Relaxed structures from a DFT study of these cases:
- hydridodimethylaluminium adsorbed on bare TiN(100)
- the reaction AlHMe2 → C2H6Al* + H* (by C-H scission, with the H going to the surface's N; AlHMe2 = hydridodimethylaluminium) on bare TiN(100)
- the reaction AlHMe2 → C2H6Al* + H* (by C-H scission, on the surface's metal atoms; AlHMe2 = hydridodimethylaluminium) on bare TiN(100)
- the reaction AlHMe2 → AlMe2* + H* (AlHMe2 = hydridodimethylaluminium) on bare TiN(100)

They can include metastable forms and reference structures, such as a clean host or a free molecule. Learned potentials proposed many of the starting structures, and made any amorphous part.

A slab (AlC2H7N52Ti52), relaxed in r2SCAN+rVV10 with the first 52 atoms held:
114
Lattice="10.77 0 0 0 10.77 0 0 0 25" pbc="T T F"
N 0 0 6
Ti 2.071 0.414 6
N 4.142 0.828 6
Ti 6.214 1.243 6
N 8.285 1.657 6
Ti 10.356 2.071 6
N 1.657 2.485 6
Ti 3.728 2.9 6
N 5.799 3.314 6
Ti 7.87 3.728 6
N 9.942 4.142 6
Ti 1.243 4.557 6
N 3.314 4.971 6
Ti 5.385 5.385 6
N 7.456 5.799 6
Ti 9.527 6.214 6
N 0.828 6.628 6
Ti 2.9 7.042 6
N 4.971 7.456 6
Ti 7.042 7.87 6
N 9.113 8.285 6
Ti 0.414 8.699 6
N 2.485 9.113 6
Ti 4.557 9.527 6
N 6.628 9.942 6
Ti 8.699 10.356 6
Ti 0 0 8.112
N 2.071 0.414 8.112
Ti 4.142 0.828 8.112
N 6.214 1.243 8.112
Ti 8.285 1.657 8.112
N 10.356 2.071 8.112
Ti 1.657 2.485 8.112
N 3.728 2.9 8.112
Ti 5.799 3.314 8.112
N 7.87 3.728 8.112
Ti 9.942 4.142 8.112
N 1.243 4.557 8.112
Ti 3.314 4.971 8.112
N 5.385 5.385 8.112
Ti 7.456 5.799 8.112
N 9.527 6.214 8.112
Ti 0.828 6.628 8.112
N 2.9 7.042 8.112
Ti 4.971 7.456 8.112
N 7.042 7.87 8.112
Ti 9.113 8.285 8.112
N 0.414 8.699 8.112
Ti 2.485 9.113 8.112
N 4.557 9.527 8.112
Ti 6.628 9.942 8.112
N 8.699 10.356 8.112
Ti 2.06 0.407 10.229
N 4.141 0.828 10.238
Ti 6.217 1.244 10.219
N 8.287 1.655 10.24
Ti 10.359 2.055 10.234
N 1.657 2.487 10.239
Ti 3.729 2.899 10.219
N 5.801 3.314 10.236
Ti 7.87 3.733 10.217
N 9.942 4.143 10.241
Ti 1.242 4.569 10.235
N 3.314 4.971 10.237
Ti 5.385 5.383 10.218
N 7.459 5.8 10.241
Ti 9.536 6.238 10.24
N 0.825 6.63 10.245
Ti 2.882 7.041 10.229
N 4.972 7.456 10.237
Ti 7.062 7.873 10.231
N 9.112 8.286 10.231
N 2.482 9.111 10.241
Ti 4.555 9.527 10.221
N 6.631 9.942 10.241
Ti 8.716 10.34 10.241
N 0.001 10.765 10.245
Ti 0.398 8.695 10.293
Ti 4.144 0.841 12.23
Ti 8.272 1.66 12.232
Ti 1.668 2.503 12.234
Ti 5.8 3.312 12.231
Ti 9.933 4.127 12.233
Ti 3.332 4.97 12.232
Ti 7.453 5.782 12.235
Ti 4.988 7.449 12.229
Ti 2.559 9.123 12.229
Ti 6.609 9.954 12.235
Ti 0.002 0.07 12.276
Ti 0.847 6.561 12.277
Ti 9.023 8.27 12.304
N 2.085 0.421 12.373
N 6.213 1.247 12.387
N 10.354 2.08 12.398
N 3.735 2.901 12.386
N 7.866 3.726 12.386
N 1.251 4.548 12.398
N 5.386 5.381 12.386
N 9.522 6.194 12.367
N 2.913 7.041 12.372
N 7.02 7.864 12.388
N 4.559 9.531 12.395
N 8.686 10.372 12.366
N 0.423 8.701 12.454
H 9.205 8.302 14.245
Al 0.078 8.629 14.336
H 10.732 0.551 14.624
H 1.006 6.094 14.615
C 1.004 7.066 15.134
C 0.34 10.424 15.14
H 2.05 7.278 15.374
H 1.389 10.631 15.371
H 0.488 6.85 16.078
H 10.56 10.423 16.089

A slab (AlC2H7N52Ti52), relaxed in r2SCAN+rVV10 with the first 52 atoms held:
114
Lattice="10.77 0 0 0 10.77 0 0 0 25" pbc="T T F"
N 0 0 6
Ti 2.071 0.414 6
N 4.142 0.828 6
Ti 6.214 1.243 6
N 8.285 1.657 6
Ti 10.356 2.071 6
N 1.657 2.485 6
Ti 3.728 2.9 6
N 5.799 3.314 6
Ti 7.87 3.728 6
N 9.942 4.142 6
Ti 1.243 4.557 6
N 3.314 4.971 6
Ti 5.385 5.385 6
N 7.456 5.799 6
Ti 9.527 6.214 6
N 0.828 6.628 6
Ti 2.9 7.042 6
N 4.971 7.456 6
Ti 7.042 7.87 6
N 9.113 8.285 6
Ti 0.414 8.699 6
N 2.485 9.113 6
Ti 4.557 9.527 6
N 6.628 9.942 6
Ti 8.699 10.356 6
Ti 0 0 8.112
N 2.071 0.414 8.112
Ti 4.142 0.828 8.112
N 6.214 1.243 8.112
Ti 8.285 1.657 8.112
N 10.356 2.071 8.112
Ti 1.657 2.485 8.112
N 3.728 2.9 8.112
Ti 5.799 3.314 8.112
N 7.87 3.728 8.112
Ti 9.942 4.142 8.112
N 1.243 4.557 8.112
Ti 3.314 4.971 8.112
N 5.385 5.385 8.112
Ti 7.456 5.799 8.112
N 9.527 6.214 8.112
Ti 0.828 6.628 8.112
N 2.9 7.042 8.112
Ti 4.971 7.456 8.112
N 7.042 7.87 8.112
Ti 9.113 8.285 8.112
N 0.414 8.699 8.112
Ti 2.485 9.113 8.112
N 4.557 9.527 8.112
Ti 6.628 9.942 8.112
N 8.699 10.356 8.112
N -0.001 0.002 10.24
Ti 2.067 0.414 10.217
N 4.145 0.831 10.24
Ti 6.231 1.26 10.241
N 8.284 1.656 10.231
Ti 10.331 2.08 10.241
N 1.656 2.485 10.241
Ti 3.743 2.903 10.233
N 5.803 3.315 10.245
N 9.939 4.139 10.245
Ti 1.23 4.554 10.235
N 3.313 4.971 10.239
Ti 5.393 5.375 10.229
N 7.459 5.795 10.241
Ti 9.528 6.196 10.229
N 0.828 6.627 10.237
Ti 2.9 7.044 10.219
N 4.971 7.455 10.237
Ti 7.042 7.868 10.222
N 9.113 8.286 10.237
Ti 0.416 8.697 10.218
N 2.485 9.115 10.235
Ti 4.554 9.531 10.217
N 6.627 9.944 10.241
Ti 8.696 10.376 10.231
Ti 7.874 3.712 10.293
Ti 4.141 0.816 12.232
Ti 1.674 2.476 12.233
Ti 3.295 4.982 12.234
Ti 7.447 5.873 12.23
Ti 0.829 6.646 12.232
Ti 4.957 7.457 12.23
Ti 9.12 8.302 12.229
Ti 2.486 9.115 12.231
Ti 6.616 9.922 12.235
Ti 0.017 10.766 12.235
Ti 8.297 1.567 12.305
Ti 5.728 3.317 12.275
Ti 10.01 4.16 12.278
N 2.073 0.41 12.385
N 6.198 1.23 12.367
N 10.376 2.066 12.366
N 3.72 2.898 12.399
N 1.252 4.565 12.398
N 5.378 5.399 12.374
N 9.527 6.227 12.372
N 2.898 7.049 12.385
N 7.038 7.872 12.396
N 0.419 8.7 12.387
N 4.551 9.526 12.386
N 8.706 10.333 12.388
N 7.868 3.737 12.454
H 8.269 1.749 14.244
Al 7.948 3.394 14.335
H 5.254 3.331 14.634
H 10.498 4.297 14.604
C 9.523 4.315 15.118
C 6.165 3.665 15.158
H 9.325 5.368 15.342
H 5.987 4.711 15.424
H 6.157 3.085 16.089
H 9.731 3.81 16.07

A slab (AlC2H7N52Ti52), relaxed in r2SCAN+rVV10 with the first 52 atoms held:
114
Lattice="10.77 0 0 0 10.77 0 0 0 25" pbc="T T F"
N 0 0 6
Ti 2.071 0.414 6
N 4.142 0.828 6
Ti 6.214 1.243 6
N 8.285 1.657 6
Ti 10.356 2.071 6
N 1.657 2.485 6
Ti 3.728 2.9 6
N 5.799 3.314 6
Ti 7.87 3.728 6
N 9.942 4.142 6
Ti 1.243 4.557 6
N 3.314 4.971 6
Ti 5.385 5.385 6
N 7.456 5.799 6
Ti 9.527 6.214 6
N 0.828 6.628 6
Ti 2.9 7.042 6
N 4.971 7.456 6
Ti 7.042 7.87 6
N 9.113 8.285 6
Ti 0.414 8.699 6
N 2.485 9.113 6
Ti 4.557 9.527 6
N 6.628 9.942 6
Ti 8.699 10.356 6
Ti 0 0 8.112
N 2.071 0.414 8.112
Ti 4.142 0.828 8.112
N 6.214 1.243 8.112
Ti 8.285 1.657 8.112
N 10.356 2.071 8.112
Ti 1.657 2.485 8.112
N 3.728 2.9 8.112
Ti 5.799 3.314 8.112
N 7.87 3.728 8.112
Ti 9.942 4.142 8.112
N 1.243 4.557 8.112
Ti 3.314 4.971 8.112
N 5.385 5.385 8.112
Ti 7.456 5.799 8.112
N 9.527 6.214 8.112
Ti 0.828 6.628 8.112
N 2.9 7.042 8.112
Ti 4.971 7.456 8.112
N 7.042 7.87 8.112
Ti 9.113 8.285 8.112
N 0.414 8.699 8.112
Ti 2.485 9.113 8.112
N 4.557 9.527 8.112
Ti 6.628 9.942 8.112
N 8.699 10.356 8.112
Ti 2.072 0.397 10.229
N 4.142 0.828 10.237
Ti 6.213 1.245 10.219
N 8.285 1.656 10.238
Ti 10.356 2.07 10.221
N 1.657 2.486 10.237
Ti 3.729 2.898 10.217
N 5.798 3.315 10.236
Ti 7.868 3.732 10.218
N 9.94 4.145 10.241
Ti 1.24 4.577 10.231
N 3.313 4.973 10.24
Ti 5.381 5.385 10.218
N 7.459 5.802 10.24
Ti 9.544 6.23 10.241
N 0.828 6.627 10.231
Ti 2.876 7.051 10.241
N 4.97 7.456 10.242
Ti 7.057 7.873 10.234
N 9.116 8.287 10.246
N 2.482 9.11 10.245
Ti 4.544 9.524 10.235
N 6.626 9.941 10.24
Ti 8.707 10.345 10.229
N 0.002 10.766 10.241
Ti 0.417 8.682 10.293
Ti 10.762 0.074 12.23
Ti 4.143 0.847 12.232
Ti 8.271 1.659 12.23
Ti 1.665 2.502 12.228
Ti 5.8 3.315 12.231
Ti 9.93 4.123 12.236
Ti 3.33 4.967 12.235
Ti 7.455 5.786 12.232
Ti 4.987 7.447 12.234
Ti 6.609 9.953 12.234
Ti 0.841 6.538 12.304
Ti 9.041 8.288 12.277
Ti 2.552 9.131 12.276
N 2.071 0.427 12.373
N 6.211 1.249 12.386
N 10.352 2.073 12.396
N 3.733 2.901 12.386
N 7.865 3.727 12.386
N 1.249 4.534 12.388
N 5.387 5.381 12.386
N 9.511 6.201 12.366
N 2.919 7.037 12.367
N 7.033 7.869 12.399
N 4.564 9.536 12.398
N 8.692 10.369 12.373
N 0.412 8.708 12.453
H 0.808 6.718 14.243
Al 0.481 8.362 14.334
H 8.556 8.253 14.619
H 3.013 9.299 14.618
C 9.455 8.623 15.137
C 2.041 9.289 15.136
H 9.252 9.671 15.376
H 1.823 10.332 15.383
H 9.453 8.065 16.082
H 2.259 8.768 16.077

A slab (AlC2H7N52Ti52), relaxed in r2SCAN+rVV10 with the first 52 atoms held:
114
Lattice="10.77 0 0 0 10.77 0 0 0 25" pbc="T T F"
N 0 0 6
Ti 2.071 0.414 6
N 4.142 0.828 6
Ti 6.214 1.243 6
N 8.285 1.657 6
Ti 10.356 2.071 6
N 1.657 2.485 6
Ti 3.728 2.9 6
N 5.799 3.314 6
Ti 7.87 3.728 6
N 9.942 4.142 6
Ti 1.243 4.557 6
N 3.314 4.971 6
Ti 5.385 5.385 6
N 7.456 5.799 6
Ti 9.527 6.214 6
N 0.828 6.628 6
Ti 2.9 7.042 6
N 4.971 7.456 6
Ti 7.042 7.87 6
N 9.113 8.285 6
Ti 0.414 8.699 6
N 2.485 9.113 6
Ti 4.557 9.527 6
N 6.628 9.942 6
Ti 8.699 10.356 6
Ti 0 0 8.112
N 2.071 0.414 8.112
Ti 4.142 0.828 8.112
N 6.214 1.243 8.112
Ti 8.285 1.657 8.112
N 10.356 2.071 8.112
Ti 1.657 2.485 8.112
N 3.728 2.9 8.112
Ti 5.799 3.314 8.112
N 7.87 3.728 8.112
Ti 9.942 4.142 8.112
N 1.243 4.557 8.112
Ti 3.314 4.971 8.112
N 5.385 5.385 8.112
Ti 7.456 5.799 8.112
N 9.527 6.214 8.112
Ti 0.828 6.628 8.112
N 2.9 7.042 8.112
Ti 4.971 7.456 8.112
N 7.042 7.87 8.112
Ti 9.113 8.285 8.112
N 0.414 8.699 8.112
Ti 2.485 9.113 8.112
N 4.557 9.527 8.112
Ti 6.628 9.942 8.112
N 8.699 10.356 8.112
N 10.768 0 10.236
Ti 2.069 0.414 10.218
N 4.142 0.827 10.239
Ti 6.21 1.258 10.233
N 8.282 1.66 10.24
Ti 10.352 2.069 10.218
N 1.658 2.485 10.237
Ti 3.739 2.908 10.229
N 5.798 3.318 10.245
Ti 7.854 3.745 10.241
N 9.939 4.142 10.241
Ti 1.245 4.557 10.222
N 3.318 4.973 10.241
N 7.457 5.798 10.23
Ti 9.507 6.21 10.231
N 0.828 6.628 10.237
Ti 2.917 7.043 10.228
N 4.974 7.454 10.247
Ti 7.034 7.846 10.241
N 9.11 8.284 10.24
Ti 0.416 8.7 10.217
N 2.486 9.112 10.237
Ti 4.56 9.515 10.236
N 6.628 9.94 10.242
Ti 8.699 10.352 10.217
Ti 5.402 5.388 10.293
Ti 10.768 0.002 12.231
Ti 4.131 0.809 12.233
Ti 8.297 1.656 12.232
Ti 1.656 2.472 12.23
Ti 9.962 4.13 12.236
Ti 3.24 4.962 12.231
Ti 0.811 6.636 12.228
Ti 9.117 8.302 12.234
Ti 2.467 9.114 12.232
Ti 6.637 9.958 12.234
Ti 5.796 3.243 12.276
Ti 7.547 5.811 12.304
Ti 4.952 7.524 12.278
N 2.065 0.412 12.386
N 6.215 1.234 12.398
N 10.357 2.066 12.387
N 3.714 2.893 12.374
N 7.883 3.712 12.366
N 1.241 4.553 12.396
N 9.55 6.22 12.387
N 2.886 7.042 12.372
N 7.047 7.89 12.367
N 0.412 8.704 12.385
N 4.548 9.536 12.398
N 8.703 10.357 12.386
N 5.377 5.383 12.454
H 7.371 5.775 14.241
Al 5.725 5.455 14.335
H 5.819 2.759 14.623
H 4.74 7.975 14.607
C 5.46 3.663 15.142
C 4.806 7.015 15.144
H 4.412 3.469 15.388
H 3.781 6.772 15.442
H 6.024 3.658 16.083
H 5.36 7.266 16.057

A slab (AlC2H7N52Ti52), relaxed in r2SCAN+rVV10 with the first 52 atoms held:
114
Lattice="10.77 0 0 0 10.77 0 0 0 25" pbc="T T F"
N 0 0 6
Ti 2.071 0.414 6
N 4.142 0.828 6
Ti 6.214 1.243 6
N 8.285 1.657 6
Ti 10.356 2.071 6
N 1.657 2.485 6
Ti 3.728 2.9 6
N 5.799 3.314 6
Ti 7.87 3.728 6
N 9.942 4.142 6
Ti 1.243 4.557 6
N 3.314 4.971 6
Ti 5.385 5.385 6
N 7.456 5.799 6
Ti 9.527 6.214 6
N 0.828 6.628 6
Ti 2.9 7.042 6
N 4.971 7.456 6
Ti 7.042 7.87 6
N 9.113 8.285 6
Ti 0.414 8.699 6
N 2.485 9.113 6
Ti 4.557 9.527 6
N 6.628 9.942 6
Ti 8.699 10.356 6
Ti 0 0 8.112
N 2.071 0.414 8.112
Ti 4.142 0.828 8.112
N 6.214 1.243 8.112
Ti 8.285 1.657 8.112
N 10.356 2.071 8.112
Ti 1.657 2.485 8.112
N 3.728 2.9 8.112
Ti 5.799 3.314 8.112
N 7.87 3.728 8.112
Ti 9.942 4.142 8.112
N 1.243 4.557 8.112
Ti 3.314 4.971 8.112
N 5.385 5.385 8.112
Ti 7.456 5.799 8.112
N 9.527 6.214 8.112
Ti 0.828 6.628 8.112
N 2.9 7.042 8.112
Ti 4.971 7.456 8.112
N 7.042 7.87 8.112
Ti 9.113 8.285 8.112
N 0.414 8.699 8.112
Ti 2.485 9.113 8.112
N 4.557 9.527 8.112
Ti 6.628 9.942 8.112
N 8.699 10.356 8.112
N -0.001 0 10.237
Ti 2.075 0.417 10.218
N 4.145 0.826 10.24
Ti 6.217 1.228 10.233
N 8.285 1.659 10.24
Ti 10.358 2.071 10.219
N 1.659 2.486 10.236
Ti 3.728 2.904 10.217
N 5.799 3.315 10.242
Ti 7.868 3.741 10.236
N 9.941 4.143 10.237
Ti 1.241 4.555 10.217
N 3.316 4.972 10.24
Ti 5.394 5.409 10.241
N 7.453 5.802 10.245
Ti 9.51 6.213 10.229
N 0.829 6.628 10.237
Ti 2.92 7.045 10.231
N 4.97 7.457 10.231
N 9.109 8.282 10.241
Ti 0.412 8.699 10.222
N 2.488 9.114 10.241
Ti 4.574 9.511 10.241
N 6.629 9.938 10.245
Ti 8.688 10.348 10.229
Ti 7.025 7.867 10.293
Ti 0.001 0.014 12.23
Ti 4.13 0.829 12.232
Ti 8.296 1.676 12.234
Ti 1.659 2.484 12.231
Ti 5.79 3.297 12.234
Ti 9.96 4.141 12.232
Ti 3.31 4.954 12.235
Ti 0.846 6.62 12.229
Ti 9.187 8.294 12.23
Ti 2.465 9.125 12.235
Ti 7.474 5.732 12.278
Ti 4.88 7.445 12.305
Ti 6.631 10.013 12.275
N 2.07 0.419 12.386
N 6.212 1.252 12.399
N 10.362 2.073 12.386
N 3.724 2.898 12.386
N 7.878 3.72 12.398
N 1.244 4.552 12.386
N 5.38 5.365 12.366
N 9.54 6.213 12.373
N 2.877 7.035 12.388
N 0.416 8.703 12.396
N 4.544 9.543 12.366
N 8.712 10.362 12.373
N 7.051 7.873 12.453
H 5.061 7.479 14.244
Al 6.706 7.796 14.335
H 7.63 5.255 14.603
H 6.595 10.485 14.629
C 7.622 6.224 15.128
C 6.977 9.588 15.143
H 8.664 6.433 15.385
H 8.028 9.795 15.365
H 7.091 6.002 16.063
H 6.435 9.589 16.097

A slab (AlC2H7N52Ti52), relaxed in r2SCAN+rVV10 with the first 52 atoms held:
114
Lattice="10.77 0 0 0 10.77 0 0 0 25" pbc="T T F"
N 0 0 6
Ti 2.071 0.414 6
N 4.142 0.828 6
Ti 6.214 1.243 6
N 8.285 1.657 6
Ti 10.356 2.071 6
N 1.657 2.485 6
Ti 3.728 2.9 6
N 5.799 3.314 6
Ti 7.87 3.728 6
N 9.942 4.142 6
Ti 1.243 4.557 6
N 3.314 4.971 6
Ti 5.385 5.385 6
N 7.456 5.799 6
Ti 9.527 6.214 6
N 0.828 6.628 6
Ti 2.9 7.042 6
N 4.971 7.456 6
Ti 7.042 7.87 6
N 9.113 8.285 6
Ti 0.414 8.699 6
N 2.485 9.113 6
Ti 4.557 9.527 6
N 6.628 9.942 6
Ti 8.699 10.356 6
Ti 0 0 8.112
N 2.071 0.414 8.112
Ti 4.142 0.828 8.112
N 6.214 1.243 8.112
Ti 8.285 1.657 8.112
N 10.356 2.071 8.112
Ti 1.657 2.485 8.112
N 3.728 2.9 8.112
Ti 5.799 3.314 8.112
N 7.87 3.728 8.112
Ti 9.942 4.142 8.112
N 1.243 4.557 8.112
Ti 3.314 4.971 8.112
N 5.385 5.385 8.112
Ti 7.456 5.799 8.112
N 9.527 6.214 8.112
Ti 0.828 6.628 8.112
N 2.9 7.042 8.112
Ti 4.971 7.456 8.112
N 7.042 7.87 8.112
Ti 9.113 8.285 8.112
N 0.414 8.699 8.112
Ti 2.485 9.113 8.112
N 4.557 9.527 8.112
Ti 6.628 9.942 8.112
N 8.699 10.356 8.112
N 0.002 0.002 10.232
Ti 2.079 0.417 10.209
N 4.145 0.825 10.234
Ti 6.212 1.229 10.226
N 8.284 1.659 10.234
Ti 10.359 2.078 10.223
N 1.661 2.487 10.231
Ti 3.727 2.903 10.209
N 5.797 3.313 10.237
Ti 7.865 3.753 10.217
N 9.938 4.144 10.236
Ti 1.238 4.56 10.222
N 3.32 4.972 10.236
Ti 5.407 5.409 10.23
Ti 9.489 6.209 10.237
N 0.824 6.626 10.241
Ti 2.915 7.045 10.234
N 4.971 7.457 10.229
N 9.11 8.283 10.238
Ti 0.412 8.691 10.22
N 2.489 9.115 10.236
Ti 4.576 9.512 10.231
N 6.631 9.934 10.244
Ti 8.69 10.345 10.228
N 7.451 5.801 10.279
Ti 7.034 7.852 10.285
Ti 0.016 0.035 12.226
Ti 4.132 0.826 12.227
Ti 8.285 1.649 12.225
Ti 1.68 2.483 12.226
Ti 5.779 3.265 12.23
Ti 9.983 4.049 12.225
Ti 3.325 4.951 12.229
Ti 0.924 6.635 12.227
Ti 9.172 8.4 12.222
Ti 2.471 9.136 12.23
Ti 4.876 7.472 12.306
Ti 6.617 10.012 12.274
N 2.076 0.421 12.381
N 6.207 1.249 12.399
N 10.366 2.068 12.396
N 3.724 2.892 12.381
N 7.876 3.708 12.37
N 1.245 4.551 12.387
N 5.375 5.354 12.38
N 2.887 7.042 12.397
N 7.045 7.895 12.413
N 0.421 8.71 12.392
N 4.543 9.548 12.359
N 8.712 10.371 12.378
Ti 7.35 5.664 12.454
N 9.581 6.228 12.465
H 9.256 6.141 13.448
H 5.054 7.527 14.222
Al 6.721 7.756 14.344
C 7.539 6.027 14.639
H 6.629 10.466 14.605
H 6.89 5.305 15.147
C 7.016 9.568 15.115
H 8.509 5.993 15.153
H 8.068 9.776 15.329
H 6.483 9.57 16.074

A slab (AlC2H7N52Ti52, net moment 0.6 μB), relaxed in r2SCAN+rVV10 with the first 52 atoms held:
114
Lattice="10.77 0 0 0 10.77 0 0 0 25" pbc="T T F"
N 0 0 6
Ti 2.071 0.414 6
N 4.142 0.828 6
Ti 6.214 1.243 6
N 8.285 1.657 6
Ti 10.356 2.071 6
N 1.657 2.485 6
Ti 3.728 2.9 6
N 5.799 3.314 6
Ti 7.87 3.728 6
N 9.942 4.142 6
Ti 1.243 4.557 6
N 3.314 4.971 6
Ti 5.385 5.385 6
N 7.456 5.799 6
Ti 9.527 6.214 6
N 0.828 6.628 6
Ti 2.9 7.042 6
N 4.971 7.456 6
Ti 7.042 7.87 6
N 9.113 8.285 6
Ti 0.414 8.699 6
N 2.485 9.113 6
Ti 4.557 9.527 6
N 6.628 9.942 6
Ti 8.699 10.356 6
Ti 0 0 8.112
N 2.071 0.414 8.112
Ti 4.142 0.828 8.112
N 6.214 1.243 8.112
Ti 8.285 1.657 8.112
N 10.356 2.071 8.112
Ti 1.657 2.485 8.112
N 3.728 2.9 8.112
Ti 5.799 3.314 8.112
N 7.87 3.728 8.112
Ti 9.942 4.142 8.112
N 1.243 4.557 8.112
Ti 3.314 4.971 8.112
N 5.385 5.385 8.112
Ti 7.456 5.799 8.112
N 9.527 6.214 8.112
Ti 0.828 6.628 8.112
N 2.9 7.042 8.112
Ti 4.971 7.456 8.112
N 7.042 7.87 8.112
Ti 9.113 8.285 8.112
N 0.414 8.699 8.112
Ti 2.485 9.113 8.112
N 4.557 9.527 8.112
Ti 6.628 9.942 8.112
N 8.699 10.356 8.112
Ti 2.073 0.396 10.231
N 4.144 0.829 10.245
Ti 6.221 1.215 10.223
N 8.285 1.655 10.242
Ti 10.359 2.055 10.236
N 1.66 2.484 10.24
Ti 3.733 2.897 10.22
N 5.801 3.309 10.237
Ti 7.868 3.722 10.217
N 9.94 4.139 10.239
Ti 1.24 4.572 10.235
N 3.314 4.973 10.238
Ti 5.384 5.389 10.218
N 7.456 5.803 10.238
Ti 9.535 6.222 10.23
N 0.828 6.633 10.244
Ti 2.888 7.055 10.237
N 4.97 7.458 10.244
Ti 7.033 7.899 10.219
N 9.112 8.287 10.247
Ti 4.581 9.535 10.218
N 6.629 9.942 10.234
Ti 8.68 10.35 10.234
N 10.768 10.767 10.247
Ti 0.424 8.705 10.299
N 2.491 9.114 10.252
Ti 4.152 0.845 12.244
Ti 8.266 1.657 12.241
Ti 1.671 2.5 12.233
Ti 5.799 3.32 12.228
Ti 9.93 4.122 12.233
Ti 3.331 4.973 12.232
Ti 7.456 5.782 12.227
Ti 4.992 7.448 12.243
Ti 9.043 8.278 12.237
Ti 10.757 0.076 12.273
Ti 0.827 6.55 12.272
Ti 2.576 9.128 12.291
N 8.702 10.361 12.349
N 2.083 0.432 12.371
N 6.212 1.258 12.363
N 10.352 2.082 12.397
N 3.736 2.903 12.384
N 7.866 3.727 12.384
N 1.248 4.547 12.398
N 5.388 5.384 12.386
N 9.517 6.205 12.375
N 2.915 7.033 12.373
N 7.045 7.857 12.363
N 0.394 8.693 12.425
N 4.561 9.53 12.371
Ti 6.621 9.955 12.461
H 6.661 9.948 14.222
Al 0.713 8.77 14.292
H 10.645 0.559 14.586
H 0.893 6.085 14.605
C 0.549 6.983 15.14
C 10.615 10.357 15.104
H 9.561 10.168 15.332
H 10.287 6.781 15.444
H 1.163 6.996 16.047
H 0.363 10.557 16.049

A slab (AlC2H7N52Ti52), relaxed in r2SCAN+rVV10 with the first 52 atoms held:
114
Lattice="10.77 0 0 0 10.77 0 0 0 25" pbc="T T F"
N 0 0 6
Ti 2.071 0.414 6
N 4.142 0.828 6
Ti 6.214 1.243 6
N 8.285 1.657 6
Ti 10.356 2.071 6
N 1.657 2.485 6
Ti 3.728 2.9 6
N 5.799 3.314 6
Ti 7.87 3.728 6
N 9.942 4.142 6
Ti 1.243 4.557 6
N 3.314 4.971 6
Ti 5.385 5.385 6
N 7.456 5.799 6
Ti 9.527 6.214 6
N 0.828 6.628 6
Ti 2.9 7.042 6
N 4.971 7.456 6
Ti 7.042 7.87 6
N 9.113 8.285 6
Ti 0.414 8.699 6
N 2.485 9.113 6
Ti 4.557 9.527 6
N 6.628 9.942 6
Ti 8.699 10.356 6
Ti 0 0 8.112
N 2.071 0.414 8.112
Ti 4.142 0.828 8.112
N 6.214 1.243 8.112
Ti 8.285 1.657 8.112
N 10.356 2.071 8.112
Ti 1.657 2.485 8.112
N 3.728 2.9 8.112
Ti 5.799 3.314 8.112
N 7.87 3.728 8.112
Ti 9.942 4.142 8.112
N 1.243 4.557 8.112
Ti 3.314 4.971 8.112
N 5.385 5.385 8.112
Ti 7.456 5.799 8.112
N 9.527 6.214 8.112
Ti 0.828 6.628 8.112
N 2.9 7.042 8.112
Ti 4.971 7.456 8.112
N 7.042 7.87 8.112
Ti 9.113 8.285 8.112
N 0.414 8.699 8.112
Ti 2.485 9.113 8.112
N 4.557 9.527 8.112
Ti 6.628 9.942 8.112
N 8.699 10.356 8.112
Ti 2.052 0.429 10.24
N 4.141 0.829 10.239
Ti 6.218 1.253 10.223
N 8.289 1.666 10.245
N 1.657 2.485 10.228
Ti 3.706 2.9 10.232
N 5.804 3.318 10.244
Ti 7.905 3.763 10.233
Ti 1.204 4.53 10.237
N 3.312 4.97 10.243
Ti 5.42 5.391 10.218
N 7.457 5.799 10.235
Ti 9.503 6.184 10.221
N 0.823 6.622 10.245
Ti 2.904 7.034 10.22
N 4.971 7.455 10.238
Ti 7.047 7.841 10.222
N 9.114 8.277 10.246
Ti 0.41 8.705 10.237
N 2.484 9.113 10.239
Ti 4.556 9.525 10.219
N 6.632 9.939 10.237
Ti 8.712 10.358 10.232
N 10.767 0.005 10.251
Ti 10.368 2.089 10.282
N 9.942 4.139 10.266
Ti 4.166 0.818 12.234
Ti 8.226 1.647 12.231
Ti 5.78 3.321 12.235
Ti 3.319 4.987 12.229
Ti 0.842 6.643 12.235
Ti 4.968 7.459 12.237
Ti 9.099 8.274 12.24
Ti 2.496 9.109 12.232
Ti 6.628 9.936 12.225
Ti 1.741 2.49 12.301
N 5.368 5.386 12.348
Ti 10.764 10.696 12.286
N 2.088 0.395 12.353
N 6.214 1.243 12.392
N 10.362 2.049 12.409
N 3.749 2.906 12.383
N 7.861 3.725 12.353
N 1.247 4.576 12.352
N 9.524 6.224 12.369
N 2.903 7.04 12.385
N 7.033 7.885 12.351
N 0.417 8.686 12.399
N 4.558 9.525 12.383
N 8.684 10.349 12.371
Ti 7.419 5.812 12.458
Ti 9.915 4.236 12.559
H 1.597 2.39 14.208
H 7.314 5.871 14.203
Al 10.703 2.161 14.355
H 0.008 10.193 14.564
C 9.954 3.911 14.658
C 10.407 0.328 15.075
H 8.948 4.052 15.057
H 10.652 4.573 15.183
H 9.358 0.129 15.309
H 0.188 0.316 16.024
